Relaxed point defects in Y2TiO5 (Pnma)

Each is one defect in a periodic cell, named by the atoms that it adds and removes. Nearby atoms may have rearranged, and its site needn't be the most stable one. Unless it was free, the lattice is the bulk crystal's, which may come from another functional.

Y in place of one O atom (O59Ti12Y25, charge +2, atomic moments summing to 0.9 μB), loosely relaxed in r2SCAN:
96
Lattice="10.3399 0 0 0 11.0615 0 0 0 11.2424" pbc="T T T"
O 2.326 0.922 0.494
O 2.294 4.637 0.496
O 2.294 8.269 0.496
Y 3.74 2.767 0.638
Y 3.74 10.137 0.637
Y 3.744 6.453 0.666
O 5.121 0.921 1.092
O 7.982 0.921 1.211
O 5.069 4.594 1.216
O 5.069 8.311 1.216
Ti 8.533 2.803 1.28
O 7.856 4.625 1.306
Ti 8.489 6.452 1.329
O 7.855 8.279 1.306
Ti 8.533 10.1 1.279
O 10.262 2.813 1.668
O 10.226 6.452 1.739
O 10.262 10.092 1.667
Y 1.08 0.922 2.427
O 2.419 2.731 2.533
Y 1.11 4.635 2.481
Y 1.109 8.27 2.481
O 2.418 10.174 2.534
O 2.476 6.453 2.603
Y 6.463 0.921 2.865
O 7.695 2.765 3.001
O 7.619 6.452 3.042
O 7.695 10.139 3.001
Y 6.33 4.6 3.108
Y 6.331 8.303 3.107
O 5.054 2.574 3.841
O 5.054 10.328 3.842
O 5.039 6.452 3.885
Ti 3.276 2.874 4.156
Ti 3.277 10.031 4.156
Ti 3.307 6.453 4.303
O 10.205 0.921 4.433
O 2.586 4.625 4.373
O 10.186 4.617 4.44
O 2.586 8.281 4.373
O 10.186 8.289 4.44
Y 8.913 2.792 4.948
Y 8.913 10.112 4.949
Y 8.847 6.452 4.962
O 7.178 0.922 5.13
O 7.415 4.57 5.138
O 7.415 8.335 5.138
Y 4.866 0.922 5.474
O 3.184 2.46 6.031
O 3.183 10.445 6.03
O 2.824 6.453 6.136
Y 1.374 0.923 6.271
Y 1.316 4.669 6.298
Y 1.316 8.237 6.298
O 0.158 2.771 6.783
O 0.02 6.453 6.79
O 0.159 10.134 6.783
O 7.735 2.749 6.949
O 7.552 6.453 6.921
O 7.736 10.156 6.948
Ti 6.965 4.6 6.981
Ti 6.966 8.307 6.981
Ti 7.152 0.922 7.104
O 5.236 4.567 7.403
O 5.237 8.339 7.402
O 5.355 0.921 7.637
Y 3.977 6.452 8.118
O 2.649 0.922 8.236
Y 3.948 2.79 8.241
O 2.62 4.589 8.175
O 2.62 8.315 8.175
Y 3.947 10.115 8.241
O 7.817 4.606 8.666
O 7.817 8.299 8.666
O 7.96 0.922 8.772
Y 9.215 2.799 8.781
Y 9.105 6.453 8.759
Y 9.215 10.106 8.781
O 0.073 0.922 9.534
O 0.06 4.651 9.499
O 0.06 8.254 9.5
Ti 1.796 0.923 9.925
Ti 1.791 4.633 9.914
O 2.455 6.452 9.91
Ti 1.791 8.272 9.914
O 2.402 2.787 9.963
O 2.401 10.12 9.962
O 5.208 2.793 10.091
O 5.205 6.452 10.074
O 5.208 10.11 10.09
Y 6.558 0.921 10.544
Y 6.538 4.62 10.597
Y 6.539 8.284 10.596
O 7.991 2.809 10.726
O 7.99 6.452 10.749
O 7.991 10.094 10.725

Y in place of one O atom (O59Ti12Y25, charge +4, atomic moments summing to 0.7 μB), loosely relaxed in r2SCAN:
96
Lattice="10.3399 0 0 0 11.0615 0 0 0 11.2424" pbc="T T T"
O 2.063 0.53 0.284
O 2.064 8.668 0.282
O 2.353 4.599 0.503
Y 3.878 2.838 0.689
Y 3.874 6.368 0.687
Y 3.899 10.125 0.785
O 5.028 0.94 1.172
O 5.16 4.603 1.168
O 5.032 8.257 1.174
O 7.76 0.883 1.32
Ti 8.546 2.747 1.348
O 7.977 4.6 1.289
Ti 8.546 6.452 1.348
O 7.761 8.316 1.321
Ti 8.33 10.13 1.495
O 10.285 2.696 1.741
O 10.285 6.504 1.74
O 10.128 10.129 1.91
O 2.549 2.734 2.544
Y 1.189 4.599 2.487
O 2.548 6.464 2.545
Y 1.207 0.961 2.626
Y 1.208 8.237 2.628
O 2.455 10.129 2.587
O 7.71 2.752 3.036
O 7.712 6.446 3.037
Y 6.417 4.599 3.142
O 7.562 10.13 3.15
Y 6.303 0.965 3.167
Y 6.304 8.232 3.168
O 5.05 10.129 3.777
O 5.11 2.8 3.878
O 5.11 6.398 3.878
O 2.76 0.926 4.325
Ti 3.381 2.779 4.292
O 2.725 4.599 4.295
Ti 3.38 6.418 4.293
O 2.759 8.27 4.325
Ti 3.349 10.129 4.271
O 10.316 4.599 4.45
O 10.316 0.919 4.458
O 10.316 8.279 4.458
Y 8.984 2.772 4.969
Y 8.985 6.425 4.969
Y 8.943 10.13 4.952
O 7.538 0.952 5.1
O 7.534 4.599 5.121
O 7.539 8.247 5.101
O 2.869 2.76 6.124
O 2.868 6.439 6.125
O 2.875 10.128 6.105
Y 1.437 0.905 6.256
Y 1.425 4.599 6.291
Y 1.436 8.292 6.255
O 0.043 10.13 6.734
O 0.107 2.718 6.848
O 0.107 6.48 6.849
O 7.483 10.13 6.838
Ti 6.979 0.969 6.882
O 7.65 2.776 6.914
Ti 7.01 4.599 6.93
O 7.65 6.422 6.915
Ti 6.978 8.229 6.883
O 5.236 0.986 7.223
O 5.236 8.212 7.225
O 5.269 4.599 7.335
Y 4.219 10.13 7.939
Y 4.072 2.79 8.08
Y 4.072 6.407 8.08
O 2.772 0.791 8.238
O 2.686 4.598 8.226
O 2.773 8.407 8.237
Y 9.007 10.13 8.474
O 7.788 0.908 8.622
O 7.789 8.29 8.622
Y 9.139 2.761 8.713
O 7.86 4.599 8.653
Y 9.139 6.436 8.713
O 0.095 0.749 9.47
O 0.111 4.599 9.505
O 0.095 8.45 9.473
Ti 1.846 1.126 9.759
Ti 1.847 8.072 9.757
Ti 1.839 4.598 9.918
O 2.569 2.797 9.987
O 2.566 6.4 9.986
O 5.301 2.761 10.054
O 5.3 6.438 10.054
O 5.213 10.13 10.063
Y 6.569 0.964 10.565
Y 6.659 4.6 10.58
Y 6.569 8.234 10.565
O 8.064 2.714 10.753
O 8.064 6.487 10.753
O 8.391 10.129 10.793
Y 0.361 10.132 11.046

Ti in place of one O atom (O59Ti13Y24, charge +2, atomic moments summing to 1.7 μB), loosely relaxed in r2SCAN:
96
Lattice="10.3399 0 0 0 11.0615 0 0 0 11.2424" pbc="T T T"
O 2.252 0.922 0.444
O 2.315 4.57 0.506
O 2.315 8.332 0.505
Y 3.769 2.759 0.661
Y 3.76 6.452 0.65
Y 3.769 10.146 0.66
O 5.104 0.921 1.172
O 5.101 4.62 1.167
O 5.101 8.285 1.166
O 7.936 0.922 1.299
Ti 8.536 2.781 1.327
O 7.917 4.618 1.282
Ti 8.573 6.453 1.317
O 7.916 8.288 1.283
Ti 8.536 10.124 1.327
O 10.277 2.792 1.721
O 10.309 6.453 1.723
O 10.277 10.113 1.72
Y 1.041 0.922 2.436
Y 1.183 4.619 2.513
Y 1.182 8.286 2.513
O 2.492 2.627 2.617
O 2.526 6.453 2.583
O 2.491 10.278 2.616
O 7.718 2.767 3.026
O 7.74 6.453 3.02
O 7.719 10.138 3.027
Y 6.353 0.922 3.116
Y 6.391 4.637 3.078
Y 6.39 8.269 3.078
O 5.169 2.85 3.763
O 5.169 10.056 3.763
O 5.113 6.453 3.858
Ti 3.444 2.851 4.171
Ti 3.443 10.056 4.171
O 2.697 4.631 4.334
Ti 3.38 6.453 4.286
O 2.697 8.275 4.335
O 10.27 4.621 4.423
O 10.27 8.285 4.424
O 0.058 0.922 4.528
Y 8.926 2.815 4.948
Y 8.926 10.09 4.949
Y 8.93 6.452 4.972
O 7.561 0.923 5.125
O 7.489 4.614 5.122
O 7.488 8.291 5.122
Ti 3.776 0.923 6.011
O 2.857 2.633 6.059
O 2.853 6.453 6.12
O 2.858 10.274 6.06
Y 1.39 4.64 6.246
Y 1.39 8.266 6.246
Y 0.987 0.923 6.646
O 10.333 2.875 6.819
O 0.073 6.452 6.794
O 10.334 10.032 6.819
Ti 7.034 0.922 6.934
O 7.575 2.773 6.918
Ti 6.949 4.624 6.94
O 7.597 6.452 6.91
Ti 6.949 8.279 6.94
O 7.574 10.132 6.917
O 5.251 0.922 7.344
O 5.206 4.618 7.353
O 5.206 8.287 7.354
O 2.817 0.922 8.13
Y 3.955 6.452 8.126
O 2.617 4.606 8.209
O 2.617 8.297 8.21
Y 4.02 2.884 8.28
Y 4.019 10.021 8.279
O 7.786 4.626 8.648
O 7.786 8.278 8.647
O 7.828 0.922 8.654
Y 9.09 2.811 8.749
Y 9.136 6.452 8.729
Y 9.09 10.093 8.748
O 0.203 0.923 9.089
O 0.036 4.607 9.539
O 0.035 8.296 9.538
Ti 1.858 0.922 9.844
O 2.448 2.758 9.924
Ti 1.767 4.618 9.932
Ti 1.767 8.283 9.932
O 2.445 10.145 9.924
O 2.39 6.45 9.96
O 5.241 2.772 10.095
O 5.209 6.452 10.054
O 5.24 10.134 10.094
Y 6.593 0.922 10.629
Y 6.573 4.635 10.611
Y 6.572 8.271 10.61
O 8.008 2.76 10.743
O 8.014 6.453 10.74
O 8.008 10.145 10.743

Ti in place of one O atom (O59Ti13Y24, charge +4), loosely relaxed in r2SCAN:
96
Lattice="10.3399 0 0 0 11.0615 0 0 0 11.2424" pbc="T T T"
O 2.265 0.922 0.463
O 2.305 4.604 0.501
O 2.304 8.3 0.501
Y 3.735 2.747 0.612
Y 3.734 10.158 0.611
Y 3.728 6.452 0.669
O 5.13 0.921 1.184
O 8.031 0.921 1.296
Ti 8.516 2.816 1.308
O 5.058 4.544 1.271
O 7.865 4.637 1.294
Ti 8.536 6.453 1.299
O 7.864 8.269 1.294
O 5.057 8.36 1.27
Ti 8.516 10.089 1.308
O 10.253 2.845 1.704
O 10.276 6.452 1.705
O 10.253 10.061 1.704
Y 0.954 0.922 2.339
Y 1.14 4.646 2.486
Y 1.138 8.259 2.486
O 2.455 2.618 2.612
O 2.513 6.454 2.635
O 2.454 10.287 2.611
Y 6.479 0.921 3.02
O 7.657 2.793 3.018
O 7.681 6.453 3.025
O 7.658 10.112 3.018
Y 6.398 4.655 3.114
Y 6.397 8.252 3.114
O 5.108 6.455 3.924
O 5.088 2.362 4.216
Ti 3.333 2.902 4.158
Ti 3.331 10.004 4.158
O 5.087 10.54 4.216
Ti 3.372 6.455 4.326
O 2.705 4.629 4.394
O 10.27 4.643 4.425
O 2.702 8.279 4.396
O 10.269 8.263 4.425
O 0.14 0.923 4.469
Y 8.962 2.815 4.952
Y 8.892 6.453 4.97
Y 8.962 10.09 4.952
O 7.648 0.922 5.134
O 7.484 4.591 5.123
O 7.484 8.312 5.123
Ti 4.409 0.921 5.484
O 3.007 2.302 5.922
O 3.006 10.603 5.923
O 2.82 6.454 6.14
Y 1.313 4.694 6.294
Y 1.312 8.212 6.295
Y 1.17 0.922 6.548
O 0.078 2.844 6.798
O 0.025 6.452 6.796
O 0.076 10.063 6.798
O 7.65 2.766 6.921
O 7.558 6.451 6.912
O 7.648 10.138 6.921
Ti 7.127 0.921 6.954
Ti 6.946 4.61 6.951
Ti 6.946 8.292 6.951
O 5.28 0.921 7.216
O 5.199 4.579 7.327
O 5.198 8.323 7.327
Y 3.969 6.452 8.119
O 2.778 0.921 8.245
Y 3.992 2.821 8.234
O 2.623 4.571 8.166
O 2.623 8.333 8.166
Y 3.991 10.083 8.234
O 7.838 0.922 8.683
O 7.761 4.614 8.663
O 7.761 8.29 8.663
Y 9.128 2.814 8.757
Y 9.092 6.452 8.752
Y 9.127 10.091 8.756
O 0.148 0.923 9.181
O 0.044 4.63 9.494
O 0.043 8.274 9.493
Ti 1.811 0.922 9.867
O 2.409 2.776 9.936
Ti 1.773 4.623 9.907
O 2.419 6.451 9.91
Ti 1.773 8.28 9.907
O 2.408 10.129 9.936
O 5.21 2.754 10.066
O 5.192 6.453 10.108
O 5.21 10.151 10.066
Y 6.588 0.921 10.618
Y 6.535 4.62 10.607
Y 6.535 8.285 10.607
O 7.986 2.776 10.748
O 7.985 6.453 10.742
O 7.987 10.128 10.747

Ti in place of one O atom (O59Ti13Y24, charge +6), loosely relaxed in r2SCAN:
96
Lattice="10.3399 0 0 0 11.0615 0 0 0 11.2424" pbc="T T T"
O 2.243 0.922 0.471
O 2.3 4.588 0.519
O 2.299 8.315 0.518
Y 3.734 2.736 0.616
Y 3.733 10.168 0.615
Y 3.721 6.452 0.682
O 5.139 0.92 1.194
O 8.083 0.921 1.297
Ti 8.533 2.826 1.299
O 5.042 4.524 1.311
O 7.881 4.642 1.284
Ti 8.55 6.452 1.277
O 7.88 8.263 1.284
O 5.042 8.38 1.31
Ti 8.534 10.078 1.299
O 10.272 2.859 1.714
O 10.296 6.452 1.679
O 10.272 10.046 1.715
Y 0.902 0.922 2.33
Y 1.102 4.665 2.474
Y 1.101 8.24 2.474
O 2.499 2.552 2.707
O 2.52 6.453 2.672
O 2.5 10.353 2.706
Y 6.518 0.923 2.977
O 7.653 2.798 3.002
O 7.715 6.453 3.014
O 7.653 10.108 3.002
Y 6.438 4.675 3.095
Y 6.438 8.231 3.095
O 5.121 6.456 3.949
Ti 3.374 3.034 4.158
Ti 3.376 9.872 4.157
O 5.079 2.294 4.266
Ti 3.394 6.454 4.345
O 5.079 10.616 4.265
O 2.705 4.644 4.416
O 10.28 4.655 4.438
O 2.704 8.263 4.417
O 10.279 8.252 4.438
O 0.083 0.922 4.466
Y 8.964 2.819 4.935
Y 8.963 10.087 4.935
Y 8.868 6.453 4.977
O 7.594 0.922 5.121
O 7.479 4.586 5.119
O 7.478 8.318 5.12
Ti 4.486 0.924 5.501
O 3.003 2.186 5.747
O 3.004 10.72 5.746
O 2.791 6.453 6.136
Y 1.25 4.72 6.349
Y 1.249 8.185 6.349
Y 1.119 0.922 6.556
O 0.079 2.846 6.793
O 10.321 6.452 6.818
O 0.078 10.06 6.793
Ti 7.17 0.922 6.946
O 7.668 2.758 6.914
Ti 6.935 4.608 6.946
O 7.521 6.452 6.914
Ti 6.935 8.296 6.946
O 7.667 10.146 6.913
O 5.271 0.922 7.136
O 5.18 4.554 7.295
O 5.18 8.348 7.295
Y 3.973 6.452 8.117
O 2.795 0.921 8.194
O 2.623 4.568 8.169
O 2.623 8.335 8.169
Y 3.998 2.838 8.274
Y 3.997 10.065 8.274
O 7.831 0.922 8.684
O 7.74 4.605 8.663
O 7.74 8.299 8.663
Y 9.127 2.82 8.766
Y 9.06 6.452 8.767
Y 9.127 10.084 8.766
O 0.169 0.922 9.142
O 0.048 4.635 9.476
O 0.047 8.27 9.476
Ti 1.82 0.921 9.851
O 2.418 2.769 9.934
Ti 1.77 4.626 9.917
O 2.415 6.451 9.924
Ti 1.769 8.276 9.917
O 2.417 10.134 9.933
O 5.208 2.75 10.078
O 5.179 6.452 10.118
O 5.208 10.155 10.076
Y 6.604 0.922 10.628
Y 6.531 4.623 10.608
Y 6.531 8.281 10.608
O 7.97 6.452 10.739
O 7.988 2.777 10.752
O 7.988 10.127 10.752

Ti in place of one O atom (O59Ti13Y24, charge -2), loosely relaxed in r2SCAN:
96
Lattice="10.3399 0 0 0 11.0615 0 0 0 11.2424" pbc="T T T"
O 2.316 4.633 0.538
Y 3.737 6.465 0.632
O 2.316 8.343 0.591
Ti 1.276 10.16 0.555
Y 3.801 2.842 0.653
Y 4.206 10.113 1.038
Ti 8.645 10.157 1.12
O 7.96 0.93 1.234
O 5.158 1.069 1.156
O 5.116 4.628 1.178
O 5.224 8.102 1.166
O 8.006 8.307 1.227
Ti 8.574 2.775 1.311
O 7.915 4.62 1.288
Ti 8.593 6.467 1.315
O 10.297 2.823 1.802
O 10.325 6.449 1.778
O 10.321 10.104 2.075
O 2.458 10.24 2.387
Y 1.237 4.617 2.534
O 2.573 2.748 2.57
O 2.589 6.441 2.619
Y 1.138 1.023 2.728
Y 1.224 8.246 2.717
O 7.719 2.769 3.007
O 7.743 6.463 3.011
O 7.798 10.149 3.049
Y 6.466 0.884 3.074
Y 6.381 4.622 3.09
Y 6.484 8.342 3.072
O 5.01 10.137 3.335
O 5.14 2.765 3.878
O 5.168 6.454 3.918
Ti 3.407 2.766 4.313
O 2.767 4.601 4.336
Ti 3.431 6.457 4.325
Ti 3.297 10.172 4.268
O 2.713 0.955 4.371
O 10.285 4.618 4.42
O 2.789 8.288 4.351
O 10.274 8.214 4.544
O 10.223 1 4.554
Y 8.917 2.796 4.989
Y 8.937 6.439 4.995
Y 8.966 10.138 4.957
O 7.461 0.918 5.118
O 7.473 4.617 5.101
O 7.48 8.31 5.12
O 2.869 2.771 6.142
O 2.858 6.452 6.146
O 2.864 10.151 6.146
Y 1.414 4.609 6.255
Y 1.393 0.921 6.365
Y 1.414 8.314 6.35
O 0.034 2.867 6.768
O 0.047 6.367 6.782
O 0.075 10.135 6.795
O 7.559 2.781 6.888
Ti 6.911 4.621 6.925
O 7.57 6.452 6.887
O 7.611 10.145 6.917
Ti 6.958 0.908 6.953
Ti 6.957 8.316 6.954
O 5.179 4.617 7.306
O 5.235 0.908 7.393
O 5.231 8.315 7.391
O 2.707 0.932 8.226
Y 3.963 2.757 8.16
O 2.626 4.577 8.244
Y 3.937 6.462 8.167
O 2.689 8.321 8.243
Y 3.932 10.15 8.223
O 7.786 0.951 8.64
O 7.734 4.621 8.63
O 7.798 8.278 8.635
Y 9.1 2.807 8.665
Y 9.123 6.43 8.673
Y 9.212 10.144 8.798
O 0.046 1.059 9.083
O 0.054 8.172 9.168
O 0.031 4.608 9.521
Ti 1.66 0.983 9.893
Ti 1.772 4.613 9.945
Ti 1.695 8.304 9.938
O 5.241 2.816 10.042
O 2.416 6.43 9.976
O 5.231 6.427 10.034
O 2.228 10.187 9.979
O 2.422 2.756 10.073
O 5.169 10.13 10.163
Y 6.58 0.957 10.554
Y 6.586 4.628 10.602
Y 6.594 8.26 10.556
O 7.872 10.146 10.632
O 8.033 2.795 10.724
O 8.043 6.435 10.726

Ti in place of one O atom (O59Ti13Y24, charge +3, atomic moments summing to 1.1 μB), loosely relaxed in r2SCAN:
96
Lattice="10.3399 0 0 0 11.0615 0 0 0 11.2424" pbc="T T T"
O 2.282 0.92 0.469
O 2.305 4.613 0.495
O 2.308 8.297 0.496
Y 3.743 2.747 0.61
Y 3.743 10.159 0.61
Y 3.737 6.451 0.664
O 5.13 0.921 1.172
O 5.062 8.351 1.249
O 8.006 0.918 1.287
Ti 8.529 2.804 1.306
O 5.063 4.548 1.254
O 7.879 4.627 1.3
Ti 8.529 6.454 1.312
O 7.873 8.275 1.301
Ti 8.528 10.097 1.31
O 10.266 2.82 1.699
O 10.268 6.456 1.727
O 10.266 10.085 1.709
Y 1.021 0.921 2.374
Y 1.141 4.64 2.489
Y 1.149 8.274 2.496
O 2.471 2.661 2.584
O 2.51 6.456 2.622
O 2.478 10.253 2.595
Y 6.468 0.92 3.01
O 7.683 2.783 3.018
O 7.665 6.45 3.028
O 7.678 10.116 3.019
Y 6.381 4.631 3.118
Y 6.38 8.266 3.116
O 5.088 6.451 3.922
O 5.124 2.463 4.134
O 5.124 10.446 4.146
Ti 3.342 2.9 4.158
Ti 3.356 10.024 4.175
Ti 3.353 6.457 4.325
O 2.67 4.633 4.39
O 10.254 4.63 4.429
O 2.678 8.281 4.39
O 10.258 8.272 4.432
O 0.095 0.921 4.469
Y 8.948 2.8 4.962
Y 8.893 6.45 4.966
Y 8.948 10.102 4.96
O 7.59 0.921 5.133
O 7.478 4.59 5.125
O 7.48 8.309 5.124
Ti 4.354 0.97 5.423
O 2.99 2.381 5.985
O 2.991 10.522 5.989
O 2.822 6.453 6.144
Y 1.332 4.666 6.292
Y 1.332 8.237 6.294
Y 1.194 0.918 6.502
O 0.072 2.822 6.808
O 0.038 6.451 6.79
O 0.07 10.08 6.809
O 7.643 2.767 6.926
O 7.573 6.45 6.914
O 7.644 10.133 6.924
Ti 7.08 0.917 6.959
Ti 6.949 4.609 6.954
Ti 6.95 8.289 6.953
O 5.269 0.917 7.248
O 5.206 4.589 7.339
O 5.208 8.31 7.34
Y 3.967 6.452 8.119
O 2.74 0.925 8.247
Y 3.988 2.805 8.205
O 2.629 4.575 8.172
O 2.63 8.329 8.172
Y 3.987 10.103 8.191
O 7.824 0.918 8.679
O 7.769 4.615 8.667
Y 9.105 6.45 8.748
O 7.77 8.287 8.665
Y 9.126 2.8 8.756
Y 9.127 10.101 8.756
O 0.115 0.921 9.283
O 0.046 4.625 9.491
O 0.047 8.277 9.488
Ti 1.805 0.922 9.882
O 2.413 2.778 9.94
Ti 1.776 4.62 9.904
O 2.423 6.453 9.91
Ti 1.778 8.286 9.903
O 2.409 10.13 9.935
O 5.218 2.762 10.06
O 5.198 6.451 10.097
O 5.217 10.142 10.057
Y 6.579 0.918 10.616
Y 6.545 4.623 10.616
Y 6.543 8.282 10.613
O 7.992 2.777 10.745
O 7.996 6.452 10.747
O 7.995 10.121 10.746

Ti in place of one O atom (O59Ti13Y24, charge +1, atomic moments summing to 0.9 μB), loosely relaxed in r2SCAN:
96
Lattice="10.3399 0 0 0 11.0615 0 0 0 11.2424" pbc="T T T"
O 2.263 0.922 0.428
O 2.321 4.569 0.502
O 2.321 8.335 0.502
Y 3.756 2.75 0.649
Y 3.755 10.155 0.649
Y 3.757 6.452 0.658
O 5.106 0.921 1.169
O 5.099 4.604 1.177
O 5.098 8.301 1.177
O 7.933 0.921 1.295
Ti 8.54 2.781 1.328
O 7.908 4.614 1.29
Ti 8.557 6.453 1.328
O 7.907 8.292 1.289
Ti 8.541 10.123 1.327
O 10.279 2.782 1.719
O 10.292 6.452 1.727
O 10.279 10.122 1.718
Y 1.093 0.922 2.459
Y 1.19 4.615 2.514
Y 1.191 8.29 2.515
O 2.501 2.648 2.605
O 2.519 6.452 2.559
O 2.5 10.256 2.604
O 7.717 2.768 3.025
O 7.71 6.453 3.024
O 7.717 10.137 3.025
Y 6.369 0.921 3.099
Y 6.368 4.62 3.1
Y 6.367 8.284 3.099
O 5.189 2.79 3.868
O 5.1 6.452 3.854
O 5.189 10.113 3.865
Ti 3.431 2.836 4.209
Ti 3.431 10.069 4.209
O 2.663 4.655 4.322
Ti 3.359 6.452 4.285
O 2.664 8.25 4.322
O 10.255 4.621 4.415
O 10.255 8.284 4.416
O 0.021 0.922 4.514
Y 8.926 2.816 4.951
Y 8.933 6.453 4.969
Y 8.926 10.089 4.951
O 7.551 0.922 5.129
O 7.485 4.618 5.126
O 7.484 8.288 5.126
Ti 3.754 0.923 5.965
O 2.867 2.715 6.105
O 2.867 6.453 6.133
O 2.865 10.193 6.104
Y 1.408 4.63 6.24
Y 1.407 8.275 6.241
Y 0.998 0.922 6.602
O 10.328 2.893 6.809
O 0.07 6.451 6.794
O 10.328 10.013 6.809
Ti 7.051 0.921 6.939
O 7.59 2.783 6.925
Ti 6.957 4.625 6.947
O 7.609 6.452 6.916
Ti 6.957 8.279 6.947
O 7.59 10.123 6.925
O 5.265 0.924 7.269
O 5.218 4.63 7.364
O 5.218 8.276 7.364
O 2.82 0.922 8.085
Y 3.956 6.453 8.133
Y 4.002 2.881 8.226
O 2.618 4.625 8.216
O 2.618 8.28 8.216
Y 4.001 10.025 8.226
O 7.83 0.922 8.668
Y 9.104 2.81 8.74
O 7.79 4.628 8.658
Y 9.143 6.452 8.731
O 7.79 8.277 8.658
Y 9.104 10.095 8.739
O 0.207 0.922 9.056
O 0.036 4.61 9.544
O 0.036 8.294 9.542
Ti 1.868 0.922 9.807
O 2.446 2.765 9.908
Ti 1.772 4.618 9.929
Ti 1.772 8.285 9.929
O 2.444 10.14 9.909
O 2.398 6.451 9.975
O 5.239 2.768 10.074
O 5.214 6.452 10.067
O 5.238 10.138 10.073
Y 6.584 0.922 10.624
Y 6.57 4.626 10.615
Y 6.569 8.279 10.615
O 8.016 2.761 10.743
O 8.01 6.453 10.747
O 8.015 10.144 10.743

Ti in place of one O atom (O59Ti13Y24, charge +5, atomic moments summing to 0.9 μB), loosely relaxed in r2SCAN:
96
Lattice="10.3399 0 0 0 11.0615 0 0 0 11.2424" pbc="T T T"
O 2.25 0.922 0.476
O 2.304 4.591 0.516
O 2.303 8.311 0.515
Y 3.734 2.736 0.622
Y 3.733 10.167 0.62
Y 3.728 6.452 0.675
O 5.14 0.92 1.183
O 8.073 0.921 1.289
Ti 8.531 2.825 1.297
O 5.049 4.534 1.286
O 7.871 4.639 1.29
Ti 8.537 6.453 1.293
O 7.87 8.267 1.29
O 5.049 8.37 1.286
Ti 8.531 10.079 1.296
O 10.273 2.86 1.692
O 10.281 6.452 1.704
O 10.272 10.045 1.692
Y 0.909 0.922 2.331
Y 1.117 4.656 2.481
Y 1.116 8.249 2.481
O 2.475 2.561 2.7
O 2.519 6.453 2.654
O 2.474 10.345 2.699
Y 6.508 0.922 2.981
O 7.673 2.793 3.007
O 7.69 6.453 3.022
O 7.673 10.112 3.007
Y 6.415 4.655 3.103
Y 6.414 8.251 3.103
O 5.116 6.456 3.938
O 5.095 2.367 4.177
Ti 3.364 3 4.181
Ti 3.362 9.907 4.18
O 5.095 10.536 4.178
Ti 3.388 6.455 4.335
O 2.704 4.647 4.405
O 10.272 4.644 4.435
O 2.701 8.26 4.405
O 10.272 8.262 4.435
O 0.078 0.922 4.466
Y 8.955 2.811 4.949
Y 8.954 10.094 4.949
Y 8.873 6.453 4.971
O 7.567 0.922 5.134
O 7.478 4.586 5.122
O 7.478 8.318 5.123
Ti 4.532 0.922 5.454
O 3.005 2.23 5.81
O 3.005 10.676 5.809
O 2.804 6.454 6.137
Y 1.27 4.714 6.328
Y 1.268 8.193 6.328
Y 1.151 0.923 6.539
O 0.082 2.843 6.796
O 10.333 6.452 6.812
O 0.082 10.064 6.796
O 7.665 2.761 6.925
O 7.534 6.451 6.913
O 7.664 10.144 6.924
Ti 7.145 0.921 6.971
Ti 6.94 4.607 6.95
Ti 6.94 8.296 6.95
O 5.278 0.921 7.198
O 5.187 4.56 7.307
O 5.187 8.342 7.307
Y 3.97 6.452 8.116
O 2.772 0.921 8.215
O 2.623 4.564 8.166
O 2.623 8.339 8.166
Y 3.995 2.817 8.252
Y 3.994 10.087 8.252
O 7.841 0.922 8.695
O 7.75 4.61 8.665
O 7.75 8.294 8.665
Y 9.132 2.818 8.765
Y 9.07 6.452 8.766
Y 9.132 10.087 8.764
O 0.153 0.923 9.18
O 0.05 4.633 9.485
O 0.05 8.271 9.484
Ti 1.814 0.922 9.864
O 2.416 2.77 9.939
Ti 1.776 4.621 9.914
O 2.419 6.451 9.919
Ti 1.775 8.281 9.913
O 2.414 10.134 9.938
O 5.205 2.753 10.074
O 5.182 6.452 10.107
O 5.205 10.153 10.072
Y 6.592 0.922 10.62
Y 6.529 4.625 10.61
Y 6.528 8.28 10.609
O 7.982 2.781 10.748
O 7.976 6.453 10.744
O 7.981 10.124 10.747
